Relaxed point defects in Bi2S3 (R-3m)

Each is one defect in a periodic cell, named by the atoms that it adds and removes. Nearby atoms may have rearranged, and its site needn't be the most stable one. Unless it was free, the lattice is the bulk crystal's, which may come from another functional.

One S vacancy (Bi20S29, charge +2), loosely relaxed in r2SCAN+rVV10:
49
Lattice="-10.0423 3.4788 0 -4.0169 -4.6384 -9.364 -6.0254 -5.7979 9.364" pbc="T T T"
Bi -12.038 -2.315 -7.52
Bi -8.031 -2.3 -7.479
S -10.013 -3.46 -6.085
S -12.085 -0.01 -6.061
S -5.957 -3.452 -6.041
S -14.048 -3.442 -6.03
S -8.036 -4.687 -3.28
S -16.11 -4.649 -3.281
S -12.024 -4.629 -3.291
S -10.028 -1.207 -3.258
S -5.993 -1.122 -3.291
Bi -18.109 -5.859 -1.911
Bi -10.078 -5.842 -1.931
Bi -7.969 -2.307 -1.865
Bi -6.118 -5.867 -1.827
Bi -14.07 -5.798 -1.847
Bi -11.946 -2.371 -1.814
Bi -4.007 -2.203 -1.815
Bi -10.051 1.149 -1.83
S -7.859 -6.874 -0.139
S -10.211 -3.386 -0.134
S -4.022 -0.183 -0.145
S -16.047 -6.951 0.01
S -12.056 -6.954 -0.022
S -14.072 -3.51 0.036
S -6.043 -3.473 0.019
S -12.033 0.01 0.036
S -8.045 -0.014 -0.011
Bi -10.065 -8.137 1.884
Bi -16.058 -4.66 1.868
Bi -12.063 -4.643 1.875
Bi -7.994 -4.619 1.923
Bi -14.042 -1.151 1.85
Bi -6.036 -1.185 1.88
Bi -1.974 -1.191 1.877
Bi -10.048 -1.12 1.908
S -14.068 -5.851 3.31
S -10.032 -5.802 3.281
S -6.058 -5.778 3.294
S -12.062 -2.32 3.294
S -8.025 -2.317 3.324
S -3.998 -2.314 3.286
S -14.094 -3.506 6.023
S -6.023 -3.502 6.006
S -8.061 -6.944 6.092
S -10.056 -3.467 6.052
Bi -12.083 -4.586 7.46
Bi -8.021 -4.594 7.453
S -16.065 -2.327 9.348

One S vacancy (Bi20S29, charge -2), relaxed in r2SCAN+rVV10:
49
Lattice="-10.0423 3.4788 0 -4.0169 -4.6384 -9.364 -6.0254 -5.7979 9.364" pbc="T T T"
Bi -8.016 -2.361 -7.502
Bi -12.357 -2.429 -6.768
S -6.006 -3.511 -6.132
S -11.933 0.18 -6.123
S -10.061 -3.583 -5.985
S -13.669 -2.087 -4.493
S -9.987 -1.127 -3.38
S -11.947 -4.804 -3.317
S -16.079 -4.651 -3.281
S -8.004 -4.617 -3.291
S -6.041 -1.184 -3.256
Bi -12.185 -2.339 -2.369
Bi -5.886 -5.597 -1.954
Bi -4.141 -2.515 -1.901
Bi -10.056 1.187 -1.866
Bi -18.049 -5.79 -1.845
Bi -14.121 -5.841 -1.83
Bi -9.968 -5.797 -1.831
Bi -8.1 -2.277 -1.823
S -10.046 -3.52 -0.088
S -13.993 -3.442 -0.118
S -16.024 -6.954 -0.024
S -12.083 -6.999 0.022
S -8.015 -6.971 0.009
S -6.049 -3.49 -0.04
S -12.059 0.024 -0.017
S -8.055 0.004 0.001
S -4.027 0.036 0.058
S -10.032 3.408 0.063
Bi -16 -4.615 1.734
Bi -10.011 -8.129 1.801
Bi -12.056 -4.593 1.775
Bi -8.112 -4.595 1.806
Bi -1.922 -1.33 1.834
Bi -6.08 -1.15 1.848
Bi -10.124 -0.937 1.82
Bi -14.086 -1.179 1.854
S -10.062 -5.782 3.228
S -6.046 -5.788 3.232
S -14.009 -5.73 3.238
S -4.053 -2.355 3.248
S -12.054 -2.279 3.243
S -8.109 -2.27 3.23
S -8.079 -7.006 6.105
S -6.034 -3.555 6.102
S -14.044 -3.488 6.101
S -10.045 -3.546 6.121
Bi -12.038 -4.667 7.591
Bi -8.032 -4.707 7.567

One Bi vacancy (Bi19S30, charge -3), relaxed in r2SCAN+rVV10:
49
Lattice="-10.0423 3.4788 0 -4.0169 -4.6384 -9.364 -6.0254 -5.7979 9.364" pbc="T T T"
Bi -12.078 -2.336 -7.554
Bi -8.044 -2.274 -7.52
S -14.07 -3.493 -6.077
S -10.044 -3.443 -6.114
S -6.044 -3.448 -6.113
S -12.09 -0.024 -6.123
S -16.057 -4.605 -3.292
S -12.042 -4.618 -3.277
S -8.038 -4.646 -3.263
S -10.104 -1.17 -3.284
S -6.018 -1.201 -3.274
S -14.086 -1.148 -3.264
Bi -18.082 -5.822 -1.887
Bi -10.043 -5.791 -1.857
Bi -6.01 -5.786 -1.797
Bi -14.071 -5.745 -1.833
Bi -12.049 -2.292 -1.802
Bi -7.993 -2.334 -1.795
Bi -4.021 -2.337 -1.796
Bi -10.096 1.114 -1.831
S -14.09 -3.543 -0.059
S -8.028 0.029 -0.078
S -16.078 -6.986 -0.047
S -12.066 -6.979 -0.042
S -8.038 -6.956 -0.009
S -10.069 -3.474 -0.028
S -6.088 -3.456 -0.038
S -11.99 0.023 -0.043
S -4.004 0.028 -0.003
Bi -10.063 -8.122 1.827
Bi -7.913 -4.693 1.932
Bi -16.048 -4.525 1.905
Bi -12.046 -4.506 1.908
Bi -10.095 -1.225 1.908
Bi -5.939 -1.232 1.899
Bi -2.106 -1.243 1.893
S -10.059 -5.817 3.253
S -6.059 -5.838 3.301
S -14.057 -5.749 3.309
S -11.957 -2.329 3.293
S -7.972 -2.333 3.309
S -4.014 -2.27 3.272
S -14.027 -3.459 6.035
S -8.099 -6.994 6.083
S -10.012 -3.521 6.056
S -6.025 -3.476 6.057
Bi -12.065 -4.621 7.474
Bi -8.06 -4.64 7.485
S -16.028 -2.316 9.314

One interstitial S atom (Bi20S31, charge -2), loosely relaxed in r2SCAN+rVV10:
51
Lattice="-10.0423 3.4788 0 -4.0169 -4.6384 -9.364 -6.0254 -5.7979 9.364" pbc="T T T"
Bi -12.02 -2.528 -7.641
Bi -8.034 -2.284 -7.469
S -12.058 -0.525 -6.152
S -14.03 -3.565 -6.126
S -10.045 -3.574 -6.104
S -6.023 -3.463 -6.006
S -8.179 -4.712 -3.384
S -16.054 -4.672 -3.332
S -12.09 -4.6 -3.303
S -5.936 -1.195 -3.27
S -14.063 -1.089 -3.276
S -10.07 -1.123 -3.306
Bi -18.048 -5.801 -1.869
Bi -10.054 -5.798 -1.87
Bi -6.08 -5.802 -1.915
Bi -8.061 -2.374 -1.919
Bi -12.054 -2.301 -1.888
Bi -14.072 -5.767 -1.843
Bi -9.959 1.149 -1.777
Bi -4.077 -2.349 -1.724
S -14.259 -3.382 -0.161
S -8.071 -6.938 -0.1
S -10.053 -3.515 -0.063
S -7.954 -0.24 -0.112
S -11.807 0.063 -0.054
S -16.035 -6.962 -0.006
S -20.005 -6.911 0.012
S -6.157 -3.55 -0.043
S -12.096 -6.922 0.07
S -4.013 0.022 0.098
Bi -12.291 -4.524 1.75
Bi -13.923 -1.023 1.682
Bi -9.973 -1.252 1.822
Bi -6.002 -1.243 1.885
Bi -1.913 -1.092 1.865
Bi -8.051 -4.775 2.046
Bi -16.241 -4.575 2.034
Bi -9.954 -8.018 2.079
S -10.535 -5.505 3.231
S -5.582 -5.525 3.194
S -12.053 -2.222 3.197
S -14.147 -5.742 3.326
S -3.908 -2.292 3.253
S -7.998 -2.349 3.366
S -8.055 -6.942 3.536
S -13.944 -3.48 6.052
S -9.982 -3.49 6.116
S -6.056 -3.55 6.103
S -8.039 -6.96 6.419
Bi -12.003 -4.628 7.489
Bi -8.006 -4.583 7.674

One interstitial S atom (Bi20S31, charge -1, atomic moments summing to 0.7 μB), relaxed in r2SCAN+rVV10:
51
Lattice="-10.0423 3.4788 0 -4.0169 -4.6384 -9.364 -6.0254 -5.7979 9.364" pbc="T T T"
Bi -11.996 -2.486 -7.584
Bi -8.026 -2.296 -7.497
S -14.015 -3.547 -6.097
S -10.015 -3.539 -6.079
S -12.043 -0.404 -6.127
S -6.007 -3.462 -6.028
S -8.111 -4.687 -3.374
S -16.064 -4.67 -3.335
S -12.08 -4.606 -3.312
S -5.927 -1.17 -3.272
S -14.054 -1.11 -3.279
S -10.051 -1.13 -3.288
Bi -18.054 -5.801 -1.882
Bi -14.073 -5.778 -1.86
Bi -10.042 -5.795 -1.898
Bi -6.075 -5.803 -1.917
Bi -8.029 -2.358 -1.892
Bi -12.043 -2.302 -1.894
Bi -4.029 -2.35 -1.746
Bi -9.941 1.12 -1.74
S -8.067 -6.947 -0.113
S -10.028 -3.497 -0.068
S -14.243 -3.432 -0.081
S -20.016 -6.923 0.034
S -16.037 -6.909 0.023
S -12.079 -6.932 0.019
S -6.112 -3.541 -0.022
S -7.942 -0.218 -0.049
S -11.872 0.025 -0.012
S -3.99 0.011 0.079
Bi -12.253 -4.527 1.694
Bi -13.963 -1.07 1.788
Bi -9.997 -8.133 1.926
Bi -8.043 -4.706 1.937
Bi -9.985 -1.235 1.852
Bi -5.984 -1.22 1.897
Bi -1.938 -1.139 1.885
Bi -16.217 -4.58 1.961
S -14.136 -5.718 3.246
S -12.061 -2.27 3.225
S -5.7 -5.619 3.257
S -10.458 -5.462 3.26
S -7.98 -2.352 3.346
S -3.928 -2.311 3.304
S -8.42 -6.801 3.534
S -13.976 -3.513 6.076
S -9.995 -3.5 6.108
S -6.045 -3.532 6.081
S -7.964 -7.007 6.379
Bi -12.003 -4.644 7.501
Bi -8.002 -4.604 7.619

One interstitial Bi atom (Bi21S30, charge +5), loosely relaxed in r2SCAN+rVV10:
51
Lattice="-10.0423 3.4788 0 -4.0169 -4.6384 -9.364 -6.0254 -5.7979 9.364" pbc="T T T"
S -14.007 -1.132 -9.131
Bi -12.045 -2.489 -7.319
Bi -8.055 -2.308 -7.241
S -10.072 -3.555 -5.881
S -14.038 -3.542 -5.911
S -6.021 -3.421 -5.882
S -12.005 0.358 -5.525
S -1.98 -1.863 -3.896
S -14.155 -1.199 -3.257
S -16.065 -4.676 -3.206
S -12.087 -4.586 -3.207
S -8.067 -4.597 -3.239
S -9.994 -1.178 -3.217
S -6.019 -1.175 -3.25
Bi -4.072 -2.411 -1.922
Bi -9.963 1.113 -1.867
Bi -6.092 -5.844 -1.826
Bi -10.084 -5.669 -1.789
Bi -12.073 -2.275 -1.835
Bi -8.006 -2.329 -1.845
Bi -17.985 -5.909 -1.682
Bi -14.095 -5.675 -1.715
S -8.077 -7.042 0.035
S -10.144 -3.415 0.016
S -5.861 -3.381 -0.036
S -16.044 -6.963 0.103
S -12.015 -7.013 0.23
S -14.143 -3.479 0.168
S -12.017 0.014 0.183
S -8.09 0.218 0.17
S -4.038 0.013 0.256
Bi -8.047 -4.629 1.397
Bi -16.037 -4.678 1.895
Bi -13.982 -0.995 1.891
Bi -12.189 -4.476 1.998
Bi -10.154 -1.15 1.973
Bi -5.919 -1.166 2.024
Bi -10.029 -8.134 2.057
Bi -1.968 -1.129 2.06
S -6.111 -5.736 3.131
S -9.95 -5.646 3.15
S -8.034 -2.532 3.282
S -14.077 -5.694 3.441
S -12.096 -2.259 3.446
S -4.018 -2.283 3.474
Bi -7.972 -4.721 4.832
S -14.008 -3.561 6.166
S -9.95 -3.457 6.406
S -6.069 -3.484 6.401
Bi -12.035 -4.692 7.677
Bi -7.99 -4.521 8.185

One interstitial Bi atom (Bi21S30, charge +3), relaxed in r2SCAN+rVV10:
51
Lattice="-10.0423 3.4788 0 -4.0169 -4.6384 -9.364 -6.0254 -5.7979 9.364" pbc="T T T"
Bi -12.077 -2.432 -7.58
Bi -8.145 -2.213 -7.529
S -5.958 -3.412 -6.3
S -12.165 0.011 -6.324
S -10.06 -3.427 -6.052
S -14.023 -3.514 -6.04
Bi -4.011 -2.318 -4.688
S -16.112 -4.618 -3.384
S -12.068 -4.595 -3.356
S -8.013 -4.648 -3.36
S -10.015 -1.237 -3.318
S -5.903 -1.173 -3.053
S -14.03 -1.08 -3.1
Bi -18.107 -5.818 -1.986
Bi -10.061 -5.787 -1.985
Bi -14.104 -5.739 -1.962
Bi -6.094 -5.835 -1.888
Bi -11.946 -2.364 -1.844
Bi -8.062 -2.424 -1.82
Bi -9.924 1.049 -1.85
Bi -3.978 -2.305 -1.309
S -12.135 -6.913 -0.125
S -7.99 -6.907 -0.11
S -9.983 -3.489 -0.05
S -10.061 3.401 -0.107
S -16.083 -6.948 -0.004
S -14.11 -3.47 0.034
S -8.008 -0.015 -0.008
S -6.06 -3.53 0.096
S -11.959 -0.047 0.111
S -3.989 0.074 0.093
Bi -10.074 -8.135 1.294
Bi -12.148 -4.596 1.829
Bi -16.035 -4.538 1.805
Bi -7.961 -4.605 1.874
Bi -1.948 -1.252 1.881
Bi -9.99 -1.222 1.948
Bi -14.031 -1.173 1.972
Bi -5.984 -1.14 1.973
S -10.065 -5.879 3.087
S -6.04 -5.791 3.344
S -14.078 -5.723 3.302
S -12.025 -2.366 3.343
S -3.979 -2.3 3.349
S -7.98 -2.342 3.369
S -14.033 -3.533 6.039
S -6.054 -3.503 6.002
S -10.069 -3.448 6.027
S -8.088 -7.025 6.285
Bi -8.086 -4.552 7.47
Bi -12.016 -4.528 7.567

S in place of one Bi atom (Bi19S31, charge +1), loosely relaxed in r2SCAN+rVV10:
50
Lattice="-10.0423 3.4788 0 -4.0169 -4.6384 -9.364 -6.0254 -5.7979 9.364" pbc="T T T"
Bi -8.02 -2.393 -7.469
Bi -12.007 -2.286 -7.437
S -14.039 -3.46 -6.086
S -10.025 -3.524 -6.07
S -6.012 -3.514 -6.073
S -12.02 0.038 -6.065
S -8.016 -4.692 -3.306
S -16.087 -4.618 -3.26
S -12.043 -4.616 -3.288
S -14.064 -1.185 -3.282
S -10.108 -1.157 -3.307
S -6.013 -1.146 -3.298
Bi -18.067 -5.797 -1.877
Bi -10.043 -5.806 -1.868
Bi -8.017 -2.356 -1.881
Bi -12.069 -2.287 -1.881
Bi -10.091 1.136 -1.87
Bi -6.029 -5.796 -1.809
Bi -14.047 -5.743 -1.831
Bi -4.038 -2.331 -1.835
S -6.083 -3.42 -0.061
S -8.036 -6.962 0.011
S -14.069 -3.569 -0.026
S -9.976 -3.506 0.043
S -4.015 -0.042 0.013
S -11.998 0.057 -0.048
S -16.063 -6.877 0.053
S -12.056 -6.877 0.05
S -8.057 -0.074 0.098
S -0.055 -0.036 0.062
Bi -15.998 -4.66 1.767
Bi -12.121 -4.697 1.785
Bi -8.076 -4.565 1.775
Bi -6.097 -1.235 1.79
Bi -1.941 -1.178 1.757
Bi -10.084 -1.06 1.779
Bi -10.017 -8.104 1.904
S -14.074 -1.152 2.325
S -5.64 -5.573 3.238
S -4.029 -2.747 3.231
S -8.102 -2.295 3.242
S -12.446 -2.079 3.227
S -14.052 -5.829 3.268
S -10.043 -5.757 3.252
S -10.08 -3.525 6.043
S -8.023 -6.932 6.057
S -14.007 -3.478 6.086
S -6.061 -3.491 6.09
Bi -12.033 -4.633 7.457
Bi -8.072 -4.648 7.484

Bi in place of one S atom (Bi21S29, charge -1), loosely relaxed in r2SCAN+rVV10:
50
Lattice="-10.0423 3.4788 0 -4.0169 -4.6384 -9.364 -6.0254 -5.7979 9.364" pbc="T T T"
Bi -12.031 -2.324 -7.525
Bi -8.066 -2.322 -7.495
S -14.068 -3.492 -6.109
S -10.091 -3.478 -6.063
S -6.119 -3.501 -6.085
S -11.981 0.01 -6.085
Bi -14.065 -1.172 -3.874
S -16.094 -4.679 -3.275
S -12.045 -4.695 -3.287
S -8.082 -4.656 -3.286
S -9.988 -1.17 -3.301
S -6.044 -1.139 -3.288
Bi -6.019 -5.787 -1.928
Bi -12.047 -2.315 -1.945
Bi -4.024 -2.323 -1.928
Bi -10.06 1.157 -1.86
Bi -18.094 -5.798 -1.82
Bi -14.064 -5.785 -1.845
Bi -10.042 -5.794 -1.815
Bi -8.025 -2.333 -1.835
S -16.092 -6.947 0.002
S -14.021 -3.474 0.016
S -6.011 -3.476 0.033
S -12.02 -0.002 -0.003
S -8.028 0.005 -0.006
S -0.03 -0.011 0.014
S -12.065 -6.96 0.054
S -8.138 -7.033 0.092
S -9.912 -3.533 0.078
S -4.027 0.121 0.066
Bi -16.005 -4.597 1.848
Bi -14.045 -1.164 1.848
Bi -10.046 -1.202 1.822
Bi -2.049 -1.168 1.815
Bi -10.02 -8.09 1.866
Bi -12.039 -4.627 1.87
Bi -8.024 -4.643 1.871
Bi -6.021 -1.177 1.858
S -10.035 -5.796 3.323
S -5.94 -5.801 3.312
S -14.028 -5.723 3.307
S -12.021 -2.299 3.296
S -8.025 -2.317 3.293
S -4.028 -2.32 3.298
S -8.024 -6.918 6.076
S -14.062 -3.472 6.098
S -10.042 -3.465 6.091
S -6.035 -3.472 6.104
Bi -12.059 -4.628 7.518
Bi -8.042 -4.621 7.539
